Relaxed structures: FrRb3Te2

One point defect at a time was put into FrRb3Te2: Rb vacancy (site 1 of 3); Rb vacancy (site 3 of 3); Te vacancy. The perfect cell has 24 atoms. Its lattice was held, and the atoms relaxed.

FrRb3Te2 (P-4m2), relaxed in r2SCAN:
{"group": "P-4m2", "cell": {"a": 6.161, "c": 8.713}, "sites": [["Fr", "1a", 0, 0, 0], ["Rb", "1b", 0.5, 0.5, 0], ["Rb", "1c", 0.5, 0.5, 0.5], ["Rb", "1d", 0, 0, 0.5], ["Te", "2g", 0, 0.5, 0.2612]]}

FrRb3Te2 (P-4m2), relaxed in PBEsol:
{"group": "P-4m2", "cell": {"a": 6.063, "c": 8.572}, "sites": [["Fr", "1a", 0, 0, 0], ["Rb", "1b", 0.5, 0.5, 0], ["Rb", "1c", 0.5, 0.5, 0.5], ["Rb", "1d", 0, 0, 0.5], ["Te", "2g", 0, 0.5, 0.26]]}

A neutral Rb vacancy (site 1 of 3) in FrRb3Te2 (P-4m2), 24-atom cell, spin-polarized, relaxed in r2SCAN:
{"group": "I-4m2", "cell": {"a": 12.323, "c": 17.425}, "sites": [["Fr", "8g", 0.2382, 0.2382, 0], ["Rb", "2b", 0, 0, 0.5], ["Rb", "2c", 0, 0.5, 0.25], ["Rb", "2d", 0, 0.5, 0.75], ["Rb", "4e", 0, 0, 0.2425], ["Rb", "4f", 0, 0.5, 0.0023], ["Rb", "8h", 0.2487, 0.2513, 0.75], ["Te", "8i", 0, 0.2513, 0.6285], ["Te", "8i", 0, 0.2599, 0.1378]]}

A neutral Rb vacancy (site 1 of 3) in FrRb3Te2 (P-4m2), 24-atom cell, spin-polarized, relaxed in PBEsol:
{"group": "I-4m2", "cell": {"a": 12.126, "c": 17.143}, "sites": [["Fr", "8g", 0.238, 0.238, 0], ["Rb", "2b", 0, 0, 0.5], ["Rb", "2c", 0, 0.5, 0.25], ["Rb", "2d", 0, 0.5, 0.75], ["Rb", "4e", 0, 0, 0.2412], ["Rb", "4f", 0, 0.5, 0.0022], ["Rb", "8h", 0.2495, 0.2505, 0.75], ["Te", "8i", 0, 0.2509, 0.6282], ["Te", "8i", 0, 0.2596, 0.1362]]}

A neutral Rb vacancy (site 3 of 3) in FrRb3Te2 (P-4m2), 24-atom cell, spin-polarized, relaxed in r2SCAN:
{"group": "I-4m2", "cell": {"a": 12.323, "c": 17.425}, "sites": [["Fr", "2c", 0, 0.5, 0.25], ["Fr", "2d", 0, 0.5, 0.75], ["Fr", "4e", 0, 0, 0.2384], ["Rb", "2b", 0, 0, 0.5], ["Rb", "4f", 0, 0.5, 0.5031], ["Rb", "8g", 0.243, 0.243, 0], ["Rb", "8h", 0.2498, 0.2502, 0.25], ["Te", "8i", 0, 0.2481, 0.6211], ["Te", "8i", 0, 0.2604, 0.122]]}

A neutral Rb vacancy (site 3 of 3) in FrRb3Te2 (P-4m2), 24-atom cell, spin-polarized, relaxed in PBEsol:
{"group": "I-4m2", "cell": {"a": 12.126, "c": 17.143}, "sites": [["Fr", "2c", 0, 0.5, 0.25], ["Fr", "2d", 0, 0.5, 0.75], ["Fr", "4e", 0, 0, 0.2383], ["Rb", "2b", 0, 0, 0.5], ["Rb", "4f", 0, 0.5, 0.5022], ["Rb", "8g", 0.2421, 0.2421, 0], ["Rb", "8h", 0.2495, 0.2505, 0.25], ["Te", "8i", 0, 0.2483, 0.6216], ["Te", "8i", 0, 0.2599, 0.1229]]}

A neutral Te vacancy in FrRb3Te2 (P-4m2), 24-atom cell, relaxed in r2SCAN:
{"group": "Imm2", "cell": {"a": 12.323, "b": 12.323, "c": 17.425}, "sites": [["Fr", "4c", 0.2402, 0, 0.2541], ["Fr", "4c", 0.2453, 0, 0.7513], ["Rb", "4c", 0.2429, 0.5, 0.0044], ["Rb", "4c", 0.2499, 0, 0.0005], ["Rb", "4d", 0, 0.2477, 0.998], ["Rb", "4d", 0, 0.2534, 0.7495], ["Rb", "4d", 0, 0.2551, 0.5013], ["Rb", "4d", 0, 0.2689, 0.2411], ["Te", "2a", 0, 0, 0.8813], ["Te", "2b", 0, 0.5, 0.3797], ["Te", "2b", 0, 0.5, 0.88], ["Te", "8e", 0.2497, 0.2493, 0.1197]]}

A neutral Te vacancy in FrRb3Te2 (P-4m2), 24-atom cell, relaxed in PBEsol:
{"group": "Imm2", "cell": {"a": 12.126, "b": 12.126, "c": 17.143}, "sites": [["Fr", "4c", 0.2403, 0, 0.2539], ["Fr", "4c", 0.2454, 0, 0.7512], ["Rb", "4c", 0.2428, 0.5, 0.0044], ["Rb", "4c", 0.2498, 0, 0.0005], ["Rb", "4d", 0, 0.2477, 0.998], ["Rb", "4d", 0, 0.2533, 0.7495], ["Rb", "4d", 0, 0.255, 0.5012], ["Rb", "4d", 0, 0.2684, 0.2412], ["Te", "2a", 0, 0, 0.8806], ["Te", "2b", 0, 0.5, 0.3792], ["Te", "2b", 0, 0.5, 0.8792], ["Te", "8e", 0.2499, 0.2492, 0.1202]]}
